Relaxed structures from a DFT study of a free-standing (111) film of 3 cation layers cut from cubic (Fm-3m) ZrO2; bare

They can include metastable forms, forms that only their symmetry keeps from distorting, and reference structures, such as a clean host or a free molecule. Many lattices were held, and may come from another functional. Learned potentials proposed many of the starting structures, and made any amorphous part.

A film (24 O and 12 Zr atoms), relaxed in r2SCAN+rVV10:
36
Lattice="7.1838 0 0 3.5919 6.2214 0 0 0 21.6" pbc="T T F"
O 1.957 1.13 6.995
O 7.345 4.242 6.995
O 5.314 1.002 7.172
O 3.518 4.112 7.172
Zr 3.585 2.074 7.829
Zr 8.973 5.185 7.829
Zr 7.233 2.117 7.922
Zr 5.437 5.228 7.922
O 0.176 0.112 8.525
O 5.564 3.222 8.524
O 8.881 3.058 8.733
O 7.085 6.169 8.733
O 3.726 2.156 9.943
O 9.114 5.266 9.942
O 7.062 2.012 10.145
O 5.266 5.123 10.145
Zr 3.614 0.022 10.827
Zr 7.169 0 10.774
Zr 1.818 3.133 10.827
Zr 5.374 3.111 10.773
O 1.926 1.121 11.455
O 7.313 4.232 11.456
O 5.266 0.97 11.657
O 3.47 4.082 11.658
O 0.112 0.066 12.867
O 5.499 3.176 12.866
O 8.811 3.023 13.076
O 7.014 6.134 13.076
Zr 1.749 1.026 13.678
Zr 7.136 4.136 13.679
Zr 5.407 1.052 13.772
Zr 3.61 4.163 13.772
O 3.674 2.128 14.429
O 9.063 5.239 14.429
O 7.038 1.988 14.605
O 5.244 5.096 14.605

A film (24 O and 12 Zr atoms), relaxed in r2SCAN+rVV10 with its symmetry held:
36
Lattice="7.1838 0 0 3.5919 6.2214 0 0 0 21.4" pbc="T T F"
O 1.796 1.037 7.015
O 5.388 1.037 7.015
O 3.592 4.148 7.015
O 7.184 4.148 7.015
Zr 3.592 2.074 7.803
Zr 7.184 2.074 7.803
Zr 5.388 5.184 7.803
Zr 8.98 5.184 7.803
O 0 0 8.538
O 3.592 0 8.538
O 1.796 3.111 8.538
O 5.388 3.111 8.538
O 3.592 2.074 9.958
O 7.184 2.074 9.958
O 5.388 5.184 9.958
O 8.98 5.184 9.958
Zr 0 0 10.7
Zr 3.592 0 10.7
Zr 1.796 3.111 10.7
Zr 5.388 3.111 10.7
O 1.796 1.037 11.442
O 5.388 1.037 11.442
O 3.592 4.148 11.442
O 7.184 4.148 11.442
O 0 0 12.862
O 3.592 0 12.862
O 1.796 3.111 12.862
O 5.388 3.111 12.862
Zr 1.796 1.037 13.597
Zr 5.388 1.037 13.597
Zr 3.592 4.148 13.597
Zr 7.184 4.148 13.597
O 3.592 2.074 14.385
O 7.184 2.074 14.385
O 5.388 5.184 14.385
O 8.98 5.184 14.385

A film (24 O and 12 Zr atoms), relaxed in r2SCAN+rVV10:
36
Lattice="7.1838 0 0 3.5919 6.2214 0 0 0 21.6" pbc="T T F"
O 5.531 1.143 6.991
O 3.74 4.248 6.993
O 1.718 0.993 7.17
O 7.102 4.105 7.167
Zr 7.167 2.068 7.825
Zr 5.373 5.179 7.824
Zr 3.645 2.093 7.921
Zr 9.031 5.203 7.921
O 3.768 0.098 8.525
O 1.968 3.211 8.521
O 5.28 3.058 8.734
O 10.663 6.171 8.728
O 7.313 2.149 9.941
O 5.51 5.267 9.939
O 3.463 2.001 10.142
O 8.856 5.112 10.147
Zr 0.016 0.014 10.824
Zr 5.404 3.125 10.825
Zr 8.961 3.1 10.773
Zr 7.164 6.211 10.774
O 5.51 1.116 11.453
O 3.719 4.223 11.455
O 1.669 0.962 11.66
O 7.052 4.076 11.655
O 3.703 0.054 12.868
O 1.9 3.172 12.865
O 5.215 3.016 13.079
O 10.596 6.126 13.072
Zr 5.335 1.023 13.677
Zr 3.538 4.132 13.677
Zr 1.809 1.046 13.774
Zr 7.199 4.158 13.773
O 7.264 2.12 14.43
O 5.464 5.235 14.429
O 3.442 1.978 14.603
O 8.833 5.086 14.609
